Relaxed crystal structures

Si19Te8 (R3c), relaxed in r2SCAN:
{"group": "R3c", "cell": {"a": 14.855, "c": 18.418}, "sites": [["Si", "6a", 0, 0, 0], ["Si", "18b", 0.0089, 0.2475, 0.3937], ["Si", "18b", 0.0583, 0.4876, 0.7486], ["Si", "18b", 0.0887, 0.1819, 0.4748], ["Si", "18b", 0.1063, 0.5477, 0.366], ["Si", "18b", 0.1531, 0.4189, 0.3789], ["Si", "18b", 0.1765, 0.4875, 0.947], ["Te", "6a", 0, 0, 0.1409], ["Te", "6a", 0, 0, 0.3292], ["Te", "18b", 0.0868, 0.4113, 0.5638], ["Te", "18b", 0.2028, 0.4182, 0.7474]]}
